Relaxed structures from a DFT study of these cases:
- methoxo(methyl)bis(methylcyclopentadienyl)hafnium adsorbed on a full inhibitor layer of trimethoxy(propyl)silane (bound by Si(nPr)(OMe)3 → SiC5H13O2* + CH2O* + ½ H2; 2.0 per nm²) on bare W(110)
- the reaction [CH2O]* + Hf(MeCp)2Me(OMe) → Me* + [CH2O]Hf(MeCp)2(OMe)* (Hf(MeCp)2Me(OMe) = methoxo(methyl)bis(methylcyclopentadienyl)hafnium) at a full inhibitor layer of trimethoxy(propyl)silane (bound by Si(nPr)(OMe)3 → SiC5H13O2* + CH2O* + ½ H2; 2.0 per nm²) on bare W(110)
- the reaction Hf(MeCp)2Me(OMe) → C14H19HfO* + H* (by C-H scission; Hf(MeCp)2Me(OMe) = methoxo(methyl)bis(methylcyclopentadienyl)hafnium) at a full inhibitor layer of trimethoxy(propyl)silane (bound by Si(nPr)(OMe)3 → SiC5H13O2* + CH2O* + ½ H2; 2.0 per nm²) on bare W(110)
- the reaction Hf(MeCp)2Me(OMe) → Hf(MeCp)2(OMe)* + Me* (Hf(MeCp)2Me(OMe) = methoxo(methyl)bis(methylcyclopentadienyl)hafnium) at a full inhibitor layer of trimethoxy(propyl)silane (bound by Si(nPr)(OMe)3 → SiC5H13O2* + CH2O* + ½ H2; 2.0 per nm²) on bare W(110)
- methoxo(methyl)bis(methylcyclopentadienyl)hafnium adsorbed on a full inhibitor layer of trimethoxy(propyl)silane (bound by Si(nPr)(OMe)3 → SiC5H13O2* + CH2O* + ½ H2; 2.0 per nm²), less one molecule per cell, on bare W(110)
- the reaction Hf(MeCp)2Me(OMe) → Hf(MeCp)2(OMe)* + Me* (Hf(MeCp)2Me(OMe) = methoxo(methyl)bis(methylcyclopentadienyl)hafnium) at a full inhibitor layer of trimethoxy(propyl)silane (bound by Si(nPr)(OMe)3 → SiC5H13O2* + CH2O* + ½ H2; 2.0 per nm²), less one molecule per cell, on bare W(110)

They can include metastable forms and reference structures, such as a clean host or a free molecule. Learned potentials proposed many of the starting structures, and made any amorphous part.

A slab (C18H45O9Si3W84), relaxed in r2SCAN+rVV10 with the first 42 atoms held:
159
Lattice="12.9382 0 0 -5.9863 11.47 0 0 0 27.5" pbc="T T F"
W 3.862 0.273 6
W 11.586 0.819 6
W 6.373 1.365 6
W 1.159 1.912 6
W 8.883 2.458 6
W 3.669 3.004 6
W -1.545 3.55 6
W 6.179 4.096 6
W 0.965 4.643 6
W 8.69 5.189 6
W 3.476 5.735 6
W -1.738 6.281 6
W 5.986 6.827 6
W 0.772 7.374 6
W 8.497 7.92 6
W 3.283 8.466 6
W -1.931 9.012 6
W 5.793 9.558 6
W 0.579 10.104 6
W -4.635 10.651 6
W 3.09 11.197 6
W 0 0 8.235
W 7.724 0.546 8.235
W 2.51 1.092 8.235
W 10.235 1.639 8.235
W 5.021 2.185 8.235
W -0.193 2.731 8.235
W 7.531 3.277 8.235
W 2.317 3.823 8.235
W 10.042 4.37 8.235
W 4.828 4.916 8.235
W -0.386 5.462 8.235
W 7.338 6.008 8.235
W 2.124 6.554 8.235
W -3.09 7.101 8.235
W 4.635 7.647 8.235
W -0.579 8.193 8.235
W 7.145 8.739 8.235
W 1.931 9.285 8.235
W -3.283 9.832 8.235
W 4.441 10.378 8.235
W -0.772 10.924 8.235
W 0.951 4.639 10.436
W 0.803 7.381 10.445
W -4.623 10.644 10.416
W 3.871 0.272 10.488
W 11.587 0.813 10.46
W 6.374 1.361 10.483
W 1.15 1.921 10.477
W 8.87 2.467 10.477
W 3.667 2.985 10.471
W -1.553 3.527 10.491
W 6.175 4.102 10.482
W 8.692 5.191 10.49
W 3.482 5.732 10.466
W -1.74 6.28 10.465
W 5.978 6.833 10.467
W 8.497 7.905 10.482
W 3.295 8.493 10.499
W -1.928 9.003 10.472
W 5.784 9.558 10.465
W 0.58 10.107 10.493
W 3.079 11.206 10.502
W 7.713 0.512 12.637
W 10.096 4.43 12.647
W 4.808 4.919 12.597
W -0.352 5.42 12.599
W 2.12 6.52 12.57
W -0.536 8.12 12.603
W 7.177 8.747 12.613
W -3.306 9.833 12.629
W 6.966 11.405 12.567
W 2.457 1.077 12.681
W 10.2 1.631 12.734
W 5 2.163 12.699
W -0.2 2.755 12.688
W 7.49 3.282 12.658
W 2.316 3.814 12.678
W 7.347 6.024 12.71
W -3.05 7.172 12.732
W 4.592 7.623 12.693
W 1.934 9.293 12.748
W -0.791 10.92 12.675
W 4.456 10.404 12.794
O 11.682 1.885 14.324
O -2.044 9.985 14.285
C 11.718 0.453 14.382
O 8.529 6.56 14.407
C -1.946 8.539 14.357
H 12.829 0.173 14.538
C 7.405 7.391 14.479
H -0.838 8.314 14.604
H 7.681 8.481 14.646
Si 9.209 2.709 14.817
Si 3.047 2.768 14.813
O 2.578 1.091 14.909
O 4.758 2.425 14.939
O 7.584 3.241 14.89
O 9.993 4.236 14.883
O 4.383 7.609 14.925
Si 3.837 9.246 14.91
O 2.117 9.022 15.029
H -2.467 8.174 15.247
H 11.264 0.119 15.311
H 6.273 4.752 15.279
H 6.711 7.079 15.26
H -0.968 4.262 15.515
H 4.253 5.649 15.504
H 2.717 6.532 15.543
H 4.822 0.456 15.623
H 6.346 1.376 15.678
H -1.888 5.778 15.698
C 3.791 6.608 15.746
H 0.298 9.72 15.668
H -4.135 10.817 15.677
C 5.27 1.429 15.837
C 7.071 4.221 15.801
C -1.939 4.691 15.785
H 1.623 10.873 15.849
C 1.35 9.815 15.934
C 1.975 0.388 15.98
H 7.855 4.927 16.078
H 6.439 9.839 16.068
H 0.998 0.815 16.233
H 2.153 4.531 16.201
H 9.257 0.862 16.365
C 9.549 1.908 16.495
C 2.425 3.501 16.453
H 10.638 1.895 16.622
H 1.46 3.007 16.64
H 6.667 3.716 16.679
C 4.36 9.716 16.679
H -2.205 4.409 16.808
H 3.96 6.856 16.799
H 2.622 0.435 16.862
H 5.058 1.722 16.868
C 5.857 9.499 16.933
H 4.103 10.753 16.906
H 6.059 8.427 17.012
H 1.515 9.469 16.958
H 3.776 9.114 17.388
H 4.258 3.919 17.521
H 7.81 2.245 17.726
C 3.266 3.502 17.731
C 8.887 2.432 17.773
H 8.998 3.518 17.861
H 3.435 2.477 18.078
H 6.199 11.292 18.1
C 6.354 10.212 18.184
H 7.42 10.038 18.353
H 2.44 5.337 18.537
C 2.605 4.302 18.849
H 9.359 0.676 18.956
C 9.457 1.763 19.019
H 10.522 1.99 19.128
H 1.629 3.879 19.1
H 5.813 9.874 19.072
H 3.211 4.314 19.757
H 8.948 2.096 19.926

A slab (C32H65HfO10Si3W84, net moment 1 μB), relaxed in r2SCAN+rVV10 with the first 42 atoms held:
195
Lattice="12.9382 0 0 -5.9863 11.47 0 0 0 30" pbc="T T F"
W 3.862 0.273 6
W 11.586 0.819 6
W 6.373 1.365 6
W 1.159 1.912 6
W 8.883 2.458 6
W 3.669 3.004 6
W -1.545 3.55 6
W 6.179 4.096 6
W 0.965 4.643 6
W 8.69 5.189 6
W 3.476 5.735 6
W -1.738 6.281 6
W 5.986 6.827 6
W 0.772 7.374 6
W 8.497 7.92 6
W 3.283 8.466 6
W -1.931 9.012 6
W 5.793 9.558 6
W 0.579 10.104 6
W -4.635 10.651 6
W 3.09 11.197 6
W 0 0 8.235
W 7.724 0.546 8.235
W 2.51 1.092 8.235
W 10.235 1.639 8.235
W 5.021 2.185 8.235
W -0.193 2.731 8.235
W 7.531 3.277 8.235
W 2.317 3.823 8.235
W 10.042 4.37 8.235
W 4.828 4.916 8.235
W -0.386 5.462 8.235
W 7.338 6.008 8.235
W 2.124 6.554 8.235
W -3.09 7.101 8.235
W 4.635 7.647 8.235
W -0.579 8.193 8.235
W 7.145 8.739 8.235
W 1.931 9.285 8.235
W -3.283 9.832 8.235
W 4.441 10.378 8.235
W -0.772 10.924 8.235
W 0.95 4.638 10.441
W 0.807 7.384 10.443
W -4.621 10.644 10.418
W 3.868 0.272 10.49
W 11.589 0.812 10.459
W 6.369 1.361 10.482
W 1.153 1.922 10.485
W 8.867 2.466 10.474
W 3.664 2.984 10.472
W -1.552 3.522 10.487
W 6.173 4.104 10.48
W 8.693 5.19 10.487
W 3.482 5.734 10.468
W -1.738 6.276 10.467
W 5.98 6.835 10.463
W 8.5 7.905 10.484
W 3.295 8.494 10.495
W -1.926 9.004 10.47
W 5.786 9.558 10.465
W 0.58 10.108 10.491
W 3.078 11.206 10.501
W 7.707 0.509 12.636
W 7.482 3.279 12.648
W 10.092 4.42 12.641
W 4.82 4.924 12.589
W -0.373 5.408 12.605
W 2.136 6.539 12.581
W -0.535 8.13 12.591
W 7.185 8.748 12.614
W -3.304 9.829 12.637
W 6.963 11.401 12.573
W 2.45 1.078 12.688
W 10.188 1.625 12.732
W 4.994 2.166 12.695
W -0.217 2.738 12.691
W 2.313 3.808 12.722
W 7.351 6.029 12.716
W -3.044 7.168 12.721
W 4.596 7.619 12.69
W -0.794 10.923 12.677
W 1.936 9.289 12.75
W 4.452 10.401 12.793
H 1.385 5.224 13.744
O 11.666 1.878 14.325
C -1.926 8.532 14.338
O -2.049 9.976 14.303
C 11.698 0.444 14.383
O 8.54 6.56 14.414
H 12.809 0.166 14.54
C 7.416 7.395 14.482
H -0.814 8.318 14.583
H 7.695 8.485 14.652
Si 9.186 2.686 14.81
Si 3.086 2.769 14.844
O 9.949 4.222 14.848
O 2.585 1.105 14.936
O 4.791 2.383 14.927
O 7.561 3.217 14.883
O 4.431 7.622 14.915
Si 3.833 9.24 14.912
O 2.118 8.988 15.022
H -2.429 8.127 15.218
H 11.248 0.113 15.314
H 6.272 4.747 15.269
H 6.725 7.087 15.269
H 4.374 5.654 15.475
H -1.883 5.794 15.526
H 4.803 0.402 15.583
H 6.367 1.255 15.566
H 2.836 6.517 15.641
H 0.287 9.609 15.716
H -4.287 10.918 15.735
C 5.304 1.352 15.785
H -1.133 4.198 15.776
C 7.075 4.217 15.784
C -2.075 4.757 15.796
H 0.497 6.518 15.846
C 3.92 6.604 15.764
H 1.578 10.811 15.874
C 1.867 0.495 15.993
H 7.869 4.925 16.031
C 1.341 9.744 15.956
H 6.409 9.846 16.043
H 0.904 0.991 16.158
H 9.293 0.839 16.337
H 2.333 4.548 16.311
C 9.53 1.896 16.495
C 2.602 3.511 16.533
H 10.615 1.929 16.655
H 6.687 3.735 16.681
H -3.751 7.248 16.706
C 4.334 9.706 16.684
H 5.162 1.636 16.83
H 1.653 3.042 16.827
H 10.42 4.718 16.795
H 4.165 6.841 16.805
H -2.431 9.596 16.845
H 2.454 0.548 16.916
C 0.421 6.661 16.922
C 5.842 9.564 16.938
H 4.023 10.724 16.928
H 1.535 9.389 16.97
H 6.09 8.511 17.106
H 4.578 3.797 17.36
O -0.708 7.124 17.419
H 3.775 9.067 17.381
H 7.724 2.238 17.628
H 1.29 6.563 17.57
C -3.666 7.887 17.576
C -2.984 9.126 17.646
C 3.587 3.487 17.706
C 8.803 2.352 17.763
H 8.973 3.42 17.945
H 6.102 11.463 17.939
H -0.064 4.457 18.025
H 3.702 2.463 18.079
C 6.318 10.404 18.115
H 7.392 10.297 18.277
H -1.58 3.68 18.511
H 3.075 5.423 18.537
H 8.02 5.585 18.597
H -0.266 9.981 18.653
C 8.712 7.609 18.849
H 8.999 0.488 18.853
C -0.657 4.125 18.882
C 3.165 4.384 18.865
H 6.754 6.766 18.916
C 9.228 1.549 18.989
C -3.112 9.617 18.967
H 5.805 10.118 19.038
Hf -1.672 7.583 19.09
H 10.304 1.63 19.163
C 7.782 6.485 19.169
H 2.194 4.079 19.261
H -2.694 10.536 19.345
H -0.093 3.334 19.386
C -0.238 9.282 19.497
H 0.783 8.886 19.565
H 3.888 4.352 19.684
C -3.873 8.682 19.707
C -0.942 5.239 19.83
H 8.712 1.887 19.891
H 1.034 6.223 20.101
H 9.824 4.993 20.21
H 7.797 6.233 20.231
C -2.201 5.535 20.408
C -0.011 6.159 20.367
H -0.414 9.866 20.406
H -4.161 8.777 20.744
C -2.033 6.595 21.341
C -0.679 6.982 21.31
H -0.229 7.775 21.884
H -2.804 7.023 21.963

A slab (C32H65HfO10Si3W84), relaxed in r2SCAN+rVV10 with the first 42 atoms held:
195
Lattice="12.9382 0 0 -5.9863 11.47 0 0 0 30" pbc="T T F"
W 3.862 0.273 6
W 11.586 0.819 6
W 6.373 1.365 6
W 1.159 1.912 6
W 8.883 2.458 6
W 3.669 3.004 6
W -1.545 3.55 6
W 6.179 4.096 6
W 0.965 4.643 6
W 8.69 5.189 6
W 3.476 5.735 6
W -1.738 6.281 6
W 5.986 6.827 6
W 0.772 7.374 6
W 8.497 7.92 6
W 3.283 8.466 6
W -1.931 9.012 6
W 5.793 9.558 6
W 0.579 10.104 6
W -4.635 10.651 6
W 3.09 11.197 6
W 0 0 8.235
W 7.724 0.546 8.235
W 2.51 1.092 8.235
W 10.235 1.639 8.235
W 5.021 2.185 8.235
W -0.193 2.731 8.235
W 7.531 3.277 8.235
W 2.317 3.823 8.235
W 10.042 4.37 8.235
W 4.828 4.916 8.235
W -0.386 5.462 8.235
W 7.338 6.008 8.235
W 2.124 6.554 8.235
W -3.09 7.101 8.235
W 4.635 7.647 8.235
W -0.579 8.193 8.235
W 7.145 8.739 8.235
W 1.931 9.285 8.235
W -3.283 9.832 8.235
W 4.441 10.378 8.235
W -0.772 10.924 8.235
W 0.958 4.652 10.439
W 5.997 6.817 10.423
W 8.494 7.908 10.45
W 5.78 9.565 10.449
W -4.596 10.653 10.438
W 3.873 0.293 10.474
W 11.601 0.818 10.453
W 6.375 1.36 10.481
W 1.152 1.928 10.491
W 8.871 2.458 10.465
W 3.668 2.986 10.481
W -1.551 3.531 10.507
W 6.166 4.091 10.48
W 8.696 5.181 10.487
W 3.472 5.727 10.486
W -1.739 6.29 10.482
W 0.775 7.371 10.493
W 3.268 8.468 10.472
W -1.923 9.003 10.491
W 0.569 10.101 10.483
W 3.091 11.202 10.484
W 7.74 0.525 12.62
W 10.041 4.327 12.63
W 4.798 4.951 12.624
W -0.412 5.454 12.618
W 4.612 7.678 12.624
W 7.183 8.747 12.588
W -3.292 9.821 12.591
W -5.947 11.425 12.566
W 2.478 1.054 12.724
W 5.003 2.17 12.687
W -0.203 2.751 12.708
W 7.496 3.279 12.669
W 2.304 3.81 12.671
W 7.312 5.986 12.657
W 2.121 6.523 12.733
W -3.102 7.144 12.712
W 1.972 9.28 12.654
W 4.497 10.408 12.672
W -0.771 10.884 12.7
W 10.202 1.618 12.754
W -0.631 8.236 12.753
C 11.654 0.314 14.345
C -1.365 6.786 14.349
O 11.647 1.756 14.351
O 8.439 6.56 14.366
C 7.295 7.367 14.4
H 12.745 0.001 14.528
H -0.876 5.782 14.554
H 7.563 8.47 14.558
H -0.467 10.819 14.707
H -2.38 6.638 14.764
Si 3.559 7.91 14.821
C -0.677 9.693 14.753
O 4.785 2.523 14.861
Si 9.174 2.631 14.876
Si 3.075 2.924 14.852
O 7.587 3.276 14.879
O 2.31 9.144 14.879
O 2.587 1.238 14.971
O 2.413 6.615 14.956
O 10.054 4.085 15.111
H -0.895 7.431 15.092
H 0.277 9.31 15.117
H 6.614 7.074 15.198
H 6.253 4.753 15.329
H 1.641 11.009 15.337
H 5.206 11.399 15.257
H 3.39 10.827 15.389
H -0.845 4.006 15.497
H 6.338 1.421 15.592
C 2.451 10.331 15.628
H -4.671 11.284 15.674
H 0.708 1.486 15.833
C 7.117 4.273 15.793
H 0.785 5.682 15.753
O -1.651 9.473 15.75
H 4.712 0.738 15.898
C 1.593 0.841 15.898
C 5.307 1.651 15.859
H -4.333 9.377 15.94
C -1.79 4.18 16.024
H 7.896 5.012 15.975
C 1.423 6.539 15.969
H 0.826 7.449 16.007
H 9.171 6.825 16.432
H 8.677 0.878 16.54
H -1.785 5.182 16.461
H 3.737 5.4 16.5
H 6.006 9.286 16.472
C 9.302 1.768 16.57
H 4.948 7.054 16.62
C 4.309 7.946 16.572
H 10.329 1.395 16.668
C 2.836 3.462 16.672
H 6.824 3.79 16.723
H 2.396 10.114 16.697
H 5.282 2.148 16.833
H 11.059 3.439 16.818
H 1.801 3.798 16.807
H 1.997 0.884 16.912
H 1.905 6.387 16.935
C -4.234 8.941 16.922
H 4.827 4.171 17.051
C 5.126 9.123 17.105
H 4.549 10.051 17.069
C 3.804 4.534 17.157
C -3.897 7.593 17.178
H 0.396 11.196 17.195
H 2.946 2.582 17.319
H 3.498 7.742 17.284
Hf -1.882 9.057 17.69
C 8.913 2.539 17.844
H 9.156 3.602 17.766
O -0.859 7.394 17.852
H 3.994 0.688 18.005
H 7.828 2.49 17.968
H 1.652 8.523 18.076
C -0.158 10.873 18.061
C -4.255 9.628 18.152
H -0.451 5.425 18.292
H -4.48 10.673 18.3
C 5.558 8.874 18.545
C -1.423 11.376 18.481
C 3.585 4.938 18.61
C -3.758 7.426 18.578
H 6.237 8.02 18.606
H -2.846 5.49 18.727
C -0.307 6.434 18.698
H 2.562 5.288 18.775
H 0.769 6.586 18.819
H 4.267 5.736 18.916
H 10.663 2.029 19.023
C 1.545 9.14 18.969
H 6.073 9.736 18.974
H 2.39 9.834 18.994
C 0.252 9.884 18.976
C 9.573 1.954 19.087
H 9.325 0.895 19.194
C -3.961 8.684 19.174
H 4.686 8.655 19.169
H 3.744 4.085 19.276
C 9.413 6.134 19.284
H 8.468 5.591 19.394
H -0.759 6.459 19.696
C -1.786 10.693 19.655
H 1.627 8.488 19.839
C -0.78 9.744 19.938
H 9.254 2.469 19.997
H -3.923 8.88 20.235
H -2.686 10.857 20.224
H -3.116 6.283 20.284
H -0.771 9.05 20.767

A slab (C26H50HfO7Si2W84), relaxed in r2SCAN+rVV10 with the first 42 atoms held:
170
Lattice="12.9382 0 0 -5.9863 11.47 0 0 0 27.5" pbc="T T F"
W 3.862 0.273 6
W 11.586 0.819 6
W 6.373 1.365 6
W 1.159 1.912 6
W 8.883 2.458 6
W 3.669 3.004 6
W -1.545 3.55 6
W 6.179 4.096 6
W 0.965 4.643 6
W 8.69 5.189 6
W 3.476 5.735 6
W -1.738 6.281 6
W 5.986 6.827 6
W 0.772 7.374 6
W 8.497 7.92 6
W 3.283 8.466 6
W -1.931 9.012 6
W 5.793 9.558 6
W 0.579 10.104 6
W -4.635 10.651 6
W 3.09 11.197 6
W 0 0 8.235
W 7.724 0.546 8.235
W 2.51 1.092 8.235
W 10.235 1.639 8.235
W 5.021 2.185 8.235
W -0.193 2.731 8.235
W 7.531 3.277 8.235
W 2.317 3.823 8.235
W 10.042 4.37 8.235
W 4.828 4.916 8.235
W -0.386 5.462 8.235
W 7.338 6.008 8.235
W 2.124 6.554 8.235
W -3.09 7.101 8.235
W 4.635 7.647 8.235
W -0.579 8.193 8.235
W 7.145 8.739 8.235
W 1.931 9.285 8.235
W -3.283 9.832 8.235
W 4.441 10.378 8.235
W -0.772 10.924 8.235
W 11.594 0.815 10.445
W 0.96 4.66 10.45
W 6.006 6.817 10.441
W 3.868 0.282 10.495
W 6.378 1.37 10.485
W 1.161 1.93 10.467
W 8.882 2.461 10.466
W 3.682 2.999 10.48
W -1.55 3.527 10.476
W 6.175 4.104 10.482
W 8.7 5.18 10.515
W 3.482 5.732 10.48
W -1.747 6.279 10.474
W 0.801 7.38 10.452
W 8.493 7.909 10.49
W 3.265 8.458 10.476
W -1.943 9.011 10.475
W 5.779 9.55 10.456
W 0.566 10.111 10.474
W -4.643 10.659 10.451
W 3.085 11.195 10.478
W 7.694 0.546 12.62
W -0.195 2.737 12.635
W 4.842 4.937 12.646
W -0.369 5.461 12.584
W 4.586 7.65 12.648
W -0.551 8.15 12.593
W 7.174 8.759 12.636
W 4.475 10.354 12.614
W 6.947 11.451 12.57
W 2.439 1.086 12.684
W 10.25 1.555 12.711
W 5.036 2.198 12.715
W 7.563 3.286 12.73
W 2.362 3.834 12.674
W 10.121 4.392 12.665
W 7.334 6.015 12.725
W 2.119 6.511 12.738
W 1.921 9.325 12.683
W -3.321 9.834 12.656
W -0.794 10.943 12.67
W -3.064 7.171 12.751
O -2.057 10.042 14.294
O 8.494 6.569 14.425
C -1.964 8.596 14.354
C 8.614 1.828 14.533
C 7.384 7.427 14.493
H 0.066 3.194 14.588
H -0.838 8.395 14.56
H 7.687 8.512 14.672
Si 3.045 2.794 14.837
C 10.762 2.775 14.788
C 8.373 3.315 14.787
H 10.042 4.94 14.848
Si 3.469 7.932 14.83
O 2.386 9.3 14.85
O 2.474 1.132 14.877
H 7.875 1.108 14.915
C 10.029 1.521 14.859
O 4.729 2.349 14.922
C 9.777 3.879 14.989
O 2.254 6.697 14.955
C -0.767 2.853 15.287
H 6.68 7.123 15.267
H -2.441 8.232 15.269
H 0.773 0.086 15.396
H 4.788 0.36 15.538
H 10.347 0.672 15.452
H 7.588 3.597 15.519
H -0.456 1.909 15.731
H 0.687 5.652 15.718
H 0.438 7.409 15.669
H 5.622 9.559 15.736
H 0.64 9.984 15.698
C 1.756 0.343 15.813
C 5.146 1.342 15.852
H 6.231 1.352 15.893
C 1.17 6.622 15.865
H -0.671 3.643 16.039
C 1.698 9.884 15.952
H -3.679 10.888 15.993
H 2.115 10.874 16.148
H 3.433 5.34 16.316
H -3.09 6.504 16.463
C 4.304 8.037 16.529
C 2.641 3.359 16.611
H 1.564 3.565 16.614
H 4.974 7.17 16.588
H 1.626 0.89 16.75
C 5.119 9.327 16.686
H 4.756 1.579 16.845
H 5.449 3.974 16.754
H 1.815 9.269 16.846
H 7.305 5.817 16.879
H 1.542 6.702 16.89
H 4.439 10.167 16.874
C 3.398 4.594 17.112
Hf 9.374 3.471 17.203
H 2.785 2.534 17.323
C 9.481 5.964 17.322
H 7.992 1.026 17.429
H 3.602 7.92 17.366
C 8.128 5.606 17.545
C 4.817 4.311 17.579
H 6.866 8.441 17.613
H -0.656 5.384 17.658
C 6.158 9.253 17.799
C 7.866 1.987 17.941
H 6.809 2.249 17.906
O 10.882 2.493 17.856
H 2.845 5.047 17.944
H 6.732 10.182 17.874
H 5.264 5.215 17.999
H -0.048 2.524 18.283
H 4.836 3.541 18.356
C -2.679 5.474 18.398
H 12.043 1.006 18.646
C -1.204 5.64 18.569
C -0.989 2.097 18.654
C 8.061 4.888 18.76
H -0.957 6.677 18.812
H 5.69 9.067 18.769
H 8.123 1.811 18.994
H 7.176 4.458 19.2
C 9.375 4.8 19.28
H -0.825 5.01 19.374
H -1.126 2.421 19.693
H 9.667 4.286 20.186

A slab (C26H50HfO7Si2W84), relaxed in r2SCAN+rVV10 with the first 42 atoms held:
170
Lattice="12.9382 0 0 -5.9863 11.47 0 0 0 27.5" pbc="T T F"
W 3.862 0.273 6
W 11.586 0.819 6
W 6.373 1.365 6
W 1.159 1.912 6
W 8.883 2.458 6
W 3.669 3.004 6
W -1.545 3.55 6
W 6.179 4.096 6
W 0.965 4.643 6
W 8.69 5.189 6
W 3.476 5.735 6
W -1.738 6.281 6
W 5.986 6.827 6
W 0.772 7.374 6
W 8.497 7.92 6
W 3.283 8.466 6
W -1.931 9.012 6
W 5.793 9.558 6
W 0.579 10.104 6
W -4.635 10.651 6
W 3.09 11.197 6
W 0 0 8.235
W 7.724 0.546 8.235
W 2.51 1.092 8.235
W 10.235 1.639 8.235
W 5.021 2.185 8.235
W -0.193 2.731 8.235
W 7.531 3.277 8.235
W 2.317 3.823 8.235
W 10.042 4.37 8.235
W 4.828 4.916 8.235
W -0.386 5.462 8.235
W 7.338 6.008 8.235
W 2.124 6.554 8.235
W -3.09 7.101 8.235
W 4.635 7.647 8.235
W -0.579 8.193 8.235
W 7.145 8.739 8.235
W 1.931 9.285 8.235
W -3.283 9.832 8.235
W 4.441 10.378 8.235
W -0.772 10.924 8.235
W 11.594 0.815 10.447
W 0.959 4.662 10.447
W 6.007 6.817 10.441
W 3.868 0.281 10.494
W 6.378 1.368 10.485
W 1.16 1.931 10.467
W 8.882 2.461 10.466
W 3.682 2.998 10.477
W -1.55 3.527 10.478
W 6.174 4.103 10.48
W 8.701 5.178 10.516
W 3.481 5.734 10.48
W -1.747 6.277 10.475
W 0.801 7.38 10.455
W 8.495 7.909 10.487
W 3.265 8.458 10.477
W -1.942 9.01 10.476
W 5.778 9.552 10.455
W 0.566 10.109 10.475
W -4.642 10.66 10.45
W 3.087 11.196 10.48
W 7.698 0.537 12.618
W -0.189 2.739 12.627
W 4.838 4.935 12.64
W -0.371 5.459 12.587
W -0.551 8.149 12.596
W 7.173 8.767 12.626
W 4.474 10.354 12.612
W 6.946 11.458 12.573
W 2.444 1.086 12.681
W 10.246 1.568 12.716
W 5.032 2.191 12.714
W 7.551 3.286 12.727
W 2.355 3.834 12.667
W 10.118 4.391 12.68
W 7.333 6.011 12.716
W 2.123 6.509 12.741
W 4.586 7.651 12.653
W 1.923 9.32 12.69
W -3.317 9.835 12.657
W -0.795 10.94 12.674
W -3.065 7.172 12.75
O -2.059 10.038 14.305
O 8.474 6.594 14.411
C -1.962 8.593 14.358
C 8.616 1.775 14.514
C 7.364 7.454 14.475
H -0.838 8.386 14.566
H 7.676 8.542 14.644
H 0.02 2.83 14.682
Si 3.028 2.796 14.821
C 10.689 2.837 14.845
C 8.286 3.235 14.8
Si 3.472 7.929 14.84
H 7.911 1.007 14.877
O 2.497 1.116 14.88
C 10.038 1.543 14.866
O 4.721 2.376 14.914
H 9.858 4.959 14.857
O 2.359 9.275 14.858
C 9.647 3.887 15.028
O 2.29 6.665 14.969
H 6.671 7.168 15.265
H -2.441 8.214 15.267
H 0.586 0.467 15.353
H 10.394 0.702 15.448
C -0.854 3 15.369
H 7.464 3.437 15.513
C 1.613 0.422 15.744
H 4.704 0.454 15.717
H 0.72 5.621 15.732
H 0.494 7.381 15.733
H 0.592 9.921 15.697
H 6.252 1.335 15.779
H -0.699 4.006 15.758
H 5.608 9.598 15.755
H -4.062 10.847 15.782
C 5.175 1.427 15.882
C 1.218 6.578 15.895
C 1.651 9.848 15.956
H -0.669 2.276 16.167
H 2.04 10.847 16.156
H 3.649 5.295 16.36
H 6.632 5.318 16.429
C 4.297 8.066 16.541
C 2.711 3.374 16.605
H 8.948 6.647 16.597
H 4.988 7.219 16.63
H 1.643 0.857 16.746
H 1.687 3.754 16.692
C 5.074 9.379 16.691
H 4.365 10.205 16.829
H 4.938 1.792 16.887
H 4.726 4.053 16.931
H 1.611 6.625 16.915
H 1.78 9.237 16.852
C 3.71 4.445 17.044
Hf 9.155 3.581 17.241
H 2.775 2.519 17.292
C 7.315 5.294 17.268
C 8.545 5.994 17.356
H 3.586 7.948 17.37
H 8.873 0.834 17.525
H 7.209 1.419 17.676
H 6.81 8.572 17.703
C 6.067 9.362 17.847
C 8.248 1.649 17.914
H 6.599 10.314 17.932
O 10.868 3.227 18.003
H -1.758 6.339 18.298
C 7.172 4.519 18.439
H -0.331 2.26 18.494
H -0.25 4.031 18.526
C 3.507 4.906 18.483
H 2.499 5.307 18.628
C 9.157 5.676 18.593
C -0.893 3.169 18.741
H 6.356 3.852 18.671
H 4.223 5.682 18.764
H 5.565 9.17 18.798
H 8.341 1.613 19.007
C -2.491 6.233 19.1
H 3.623 4.071 19.18
C 8.312 4.75 19.252
H -2.647 7.226 19.532
H -1.104 3.155 19.816
H -2.059 5.599 19.874
H 8.515 4.283 20.206
